Relaxed structures: C2/c SrGeO3(11-1) on P63/mmc YCuO2(10-10)

1 cell of SrGeO3(11-1) on 2 of YCuO2(10-10), with [1-10] along [1-210]; the film is strained by +0.4% and −2.5% in the plane and +1.2% along its normal. The learned potential PET-MAD placed the film on the substrate, for up to three pairs of terminations. DFT then relaxed up to 6 Å on each side of the interface, with the rest of the substrate held and the rest of the film rigid, and the same atoms of each slab alone.

The interface (24 Cu, 24 Ge, 120 O, 24 Sr and 24 Y atoms), relaxed in r2SCAN+rVV10:
216
Lattice="7.0377 0 0 0 11.3472 0 0 0 56" pbc="T T F"
O 0.004 1.032 6.81
O 3.523 1.032 6.81
Cu 0.005 2.835 6.843
Cu 3.523 2.835 6.843
O 3.514 4.636 6.813
O 7.033 4.636 6.813
Y 1.762 0.182 7.737
Y 5.281 0.182 7.737
Y 1.755 5.492 7.738
Y 5.274 5.492 7.738
O 3.517 6.703 8.709
O 7.036 6.703 8.709
O 0.005 10.316 8.71
O 3.523 10.316 8.71
Cu 0.002 8.51 8.802
Cu 3.521 8.51 8.802
O 1.761 1.027 9.771
O 5.28 1.027 9.771
Cu 1.76 2.837 9.762
Cu 5.279 2.837 9.762
O 1.759 4.646 9.772
O 5.278 4.646 9.772
Y 3.518 5.713 10.757
Y 7.037 5.713 10.757
Y 0.001 11.309 10.757
Y 3.52 11.309 10.757
O 1.759 6.698 11.777
O 5.278 6.698 11.777
Cu 1.759 8.51 11.777
Cu 5.278 8.51 11.777
O 1.759 10.323 11.777
O 5.278 10.323 11.777
O 0 1.024 12.792
O 3.519 1.024 12.792
Cu 0 2.837 12.792
Cu 3.519 2.837 12.792
O 0 4.649 12.792
O 3.519 4.649 12.792
Y 1.759 0 13.808
Y 5.278 0 13.808
Y 1.759 5.674 13.808
Y 5.278 5.674 13.808
O 0 6.698 14.824
O 3.519 6.698 14.824
Cu 0 8.51 14.824
Cu 3.519 8.51 14.824
O 0 10.323 14.824
O 3.519 10.323 14.824
O 1.759 1.024 15.84
O 5.278 1.024 15.84
Cu 1.759 2.837 15.84
Cu 5.278 2.837 15.84
O 1.759 4.649 15.84
O 5.278 4.649 15.84
Y 0 0 16.856
Y 3.519 0 16.856
Y 0 5.674 16.856
Y 3.519 5.674 16.856
O 1.759 6.698 17.871
O 5.278 6.698 17.871
Cu 1.759 8.51 17.871
Cu 5.278 8.51 17.871
O 1.759 10.323 17.871
O 5.278 10.323 17.871
O 0.009 1.037 18.873
O 3.531 1.039 18.873
Cu 3.527 2.84 18.876
Cu 7.027 2.842 18.899
O 3.514 4.64 18.877
O 7.016 4.645 18.887
Y 1.778 0.045 19.89
Y 5.284 0.031 19.9
Y 1.763 5.634 19.905
Y 5.241 5.66 19.907
O 7.033 6.744 20.82
O 3.483 6.707 20.913
Cu 0.013 8.543 20.853
Cu 3.506 8.528 20.927
O 0.025 10.338 20.904
O 3.525 10.351 20.918
O 1.723 1.085 21.922
O 5.362 1.054 21.898
Cu 1.677 2.896 21.881
Cu 5.364 2.864 21.862
O 1.694 4.7 21.978
O 5.301 4.669 21.972
Y 6.975 5.958 22.834
Y 3.518 0.063 22.94
Y 0.052 11.221 22.9
Y 3.514 5.751 23.038
O 5.221 6.95 23.561
Cu 5.281 8.709 23.765
Cu 1.731 8.532 23.92
O 1.812 10.333 23.882
O 1.675 6.706 24.034
O 5.304 10.498 24.011
O 3.707 1.529 24.627
O 3.652 4.588 25.016
Ge 3.301 2.967 25.443
O 1.548 3.114 25.764
Sr 1.439 5.719 26.242
Sr 4.934 11.346 26.226
O 6.112 6.564 26.545
O 6.949 1.011 26.792
O 4.084 2.709 27.067
Ge 0.645 2.501 27.17
Ge 6.343 7.933 27.522
O 5.96 9.605 27.541
O 1.117 8.023 27.69
O 0.08 3.987 27.826
Sr 4.957 4.946 28.129
Sr 1.295 10.657 28.121
O 2.74 5.928 28.435
O 3.799 0.232 28.492
O 1.714 1.951 28.518
Ge 3.495 1.93 28.582
Ge 2.11 7.408 29.055
O 5.607 7.446 29.109
O 2.774 8.863 29.656
O 3.898 3.089 29.774
Sr 4.897 9.895 30.019
Sr 1.418 4.163 30.078
O 0.335 10.837 30.304
O 1.092 6.854 30.425
O 5.997 5.143 30.595
Ge 6.338 6.819 30.614
Ge 0.036 0.763 31.424
O 0.4 2.429 31.443
O 5.285 0.742 31.595
O 6.02 8.059 31.754
Sr 4.958 3.426 31.956
Sr 1.462 9.039 32.001
O 2.493 4.486 32.242
O 3.568 10.136 32.369
O 0.758 0.173 32.963
Ge 4.27 0.213 32.982
Ge 2.844 5.686 33.401
O 2.506 7.356 33.44
O 3.633 1.671 33.611
O 4.633 5.622 33.556
Sr 1.442 2.628 33.951
Sr 4.961 8.301 33.951
O 6.285 3.583 34.293
O 5.285 10.978 34.344
O 0.373 9.245 34.462
Ge 0.036 10.915 34.498
Ge 5.65 5.042 34.919
O 2.124 5.077 34.936
O 6.351 6.47 35.529
O 0.389 0.766 35.659
Sr 4.962 1.831 35.946
Sr 1.42 7.565 35.9
O 3.898 8.543 36.145
O 4.635 4.518 36.307
O 2.487 2.825 36.46
Ge 2.845 4.491 36.476
O 3.944 0.088 37.317
Ge 3.579 9.77 37.298
O 1.791 9.749 37.468
O 2.525 5.718 37.627
Sr 1.464 1.086 37.829
Sr 5.005 6.699 37.875
O 6.036 2.145 38.115
O 0.073 7.795 38.242
O 4.301 9.18 38.836
Ge 0.775 9.22 38.855
Ge 6.388 3.346 39.275
O 6.05 5.016 39.313
O 1.138 3.282 39.43
O 0.139 10.678 39.484
Sr 4.985 0.288 39.824
Sr 1.467 5.961 39.824
O 2.791 1.243 40.167
O 1.791 8.637 40.218
O 3.916 6.904 40.335
Ge 3.58 8.575 40.371
Ge 2.156 2.702 40.793
O 5.668 2.737 40.809
O 2.856 4.13 41.403
O 3.932 9.773 41.532
Sr 4.963 5.225 41.774
Sr 1.467 10.838 41.819
O 0.403 6.203 42.019
O 1.14 2.177 42.18
O 6.03 0.484 42.334
Ge 6.388 2.151 42.35
Ge 0.095 7.43 43.188
O 0.442 9.098 43.206
O 5.339 7.388 43.359
O 6.096 3.435 43.455
Sr 1.518 4.375 43.75
Sr 5.006 10.096 43.697
O 2.532 11.191 43.938
O 3.626 5.42 44.1
O 0.769 6.755 44.713
Ge 4.315 6.851 44.727
Ge 2.884 1.016 45.125
O 4.669 0.944 45.216
O 2.615 2.725 45.261
O 3.709 8.332 45.354
Sr 5.07 3.584 45.574
Sr 1.495 9.3 45.878
O 6.315 10.29 46.031
O 5.261 6.17 46.102
Ge 0.031 6.277 46.294
O 0.472 4.627 46.41
O 2.188 0.37 46.626
Ge 5.689 0.443 46.618
O 6.41 1.954 46.929
O 0.222 7.594 47.346
Sr 4.992 8.71 47.522
Sr 1.43 2.71 47.58
O 4.764 11.227 48.014
O 2.722 9.543 48.183
Ge 2.958 11.242 48.259
O 2.456 1.223 49.172

The strained slab of C2/c SrGeO3(11-1) alone (24 Ge, 72 O and 24 Sr atoms), relaxed in r2SCAN+rVV10:
120
Lattice="7.0377 0 0 0 11.3472 0 0 0 38.4" pbc="T T F"
O 4.049 1.77 6.891
Ge 3.486 3.048 7.841
O 3.697 4.748 7.961
O 1.681 3.002 8.083
Sr 4.977 0.219 8.502
Sr 1.419 5.544 8.569
O 6.183 6.627 8.769
O 0.009 0.95 9.151
Ge 0.734 2.461 9.47
O 4.224 2.533 9.478
O 5.941 9.625 9.673
Ge 6.373 7.971 9.79
O 1.144 8.076 9.989
O 0.109 3.967 10.054
Sr 4.919 4.946 10.25
Sr 1.33 10.659 10.518
O 2.696 5.916 10.743
O 3.796 0.179 10.832
O 1.737 1.956 10.883
Ge 3.522 1.888 10.975
Ge 2.093 7.403 11.365
O 5.636 7.505 11.379
O 2.774 8.84 11.994
O 3.87 3.071 12.155
Sr 4.886 9.879 12.343
Sr 1.403 4.162 12.39
O 0.309 10.816 12.636
O 1.065 6.865 12.73
O 5.963 5.155 12.873
Ge 6.31 6.826 12.902
Ge 0.017 0.76 13.739
O 0.382 2.426 13.758
O 5.266 0.739 13.909
O 6.001 8.056 14.068
Sr 4.939 3.423 14.27
Sr 1.443 9.036 14.316
O 2.474 4.483 14.556
O 3.549 10.133 14.683
O 0.739 0.17 15.277
Ge 4.251 0.21 15.296
Ge 2.825 5.683 15.716
O 2.488 7.353 15.754
O 3.614 1.668 15.925
O 4.614 5.619 15.871
Sr 1.423 2.625 16.265
Sr 4.942 8.298 16.265
O 6.267 3.58 16.608
O 5.266 10.975 16.659
O 0.354 9.242 16.776
Ge 0.018 10.912 16.812
Ge 5.631 5.039 17.234
O 2.106 5.074 17.25
O 6.332 6.467 17.844
O 0.37 0.763 17.973
Sr 1.401 7.562 18.215
Sr 4.943 1.828 18.26
O 3.879 8.54 18.46
O 4.616 4.514 18.622
O 2.468 2.822 18.775
Ge 2.826 4.488 18.791
O 3.925 0.086 19.631
Ge 3.561 9.767 19.612
O 1.772 9.746 19.782
O 2.506 5.715 19.942
Sr 1.445 1.083 20.143
Sr 4.986 6.696 20.189
O 6.017 2.142 20.429
O 0.054 7.792 20.556
Ge 0.757 9.217 21.17
O 4.283 9.177 21.151
Ge 6.369 3.343 21.589
O 6.031 5.013 21.628
O 1.12 3.279 21.744
O 0.12 10.675 21.798
Sr 4.967 0.285 22.139
Sr 1.448 5.958 22.138
O 2.772 1.24 22.481
O 1.772 8.634 22.532
O 3.897 6.902 22.649
Ge 3.561 8.572 22.686
Ge 2.137 2.699 23.107
O 5.649 2.734 23.123
O 2.837 4.127 23.717
O 3.914 9.77 23.847
Sr 4.944 5.222 24.088
Sr 1.448 10.835 24.133
O 0.385 6.2 24.333
O 1.121 2.174 24.495
O 6.012 0.481 24.648
Ge 6.37 2.148 24.664
Ge 0.076 7.427 25.502
O 0.423 9.095 25.521
O 5.32 7.385 25.674
O 6.077 3.432 25.769
Sr 4.987 10.093 26.011
Sr 1.5 4.372 26.064
O 2.513 11.188 26.253
O 3.607 5.417 26.414
O 0.75 6.752 27.027
Ge 4.296 6.848 27.041
Ge 2.865 1.012 27.439
O 4.651 0.941 27.53
O 2.596 2.722 27.576
O 3.69 8.329 27.668
Sr 5.051 3.581 27.889
Sr 1.477 9.297 28.192
O 6.296 10.287 28.346
O 5.242 6.167 28.416
Ge 0.012 6.274 28.609
O 0.453 4.624 28.725
O 2.169 0.367 28.941
Ge 5.67 0.44 28.933
O 6.391 1.951 29.244
O 0.203 7.591 29.66
Sr 4.973 8.707 29.837
Sr 1.411 2.707 29.894
O 4.745 11.224 30.328
O 2.703 9.54 30.498
Ge 2.94 11.24 30.574
O 2.437 1.22 31.487
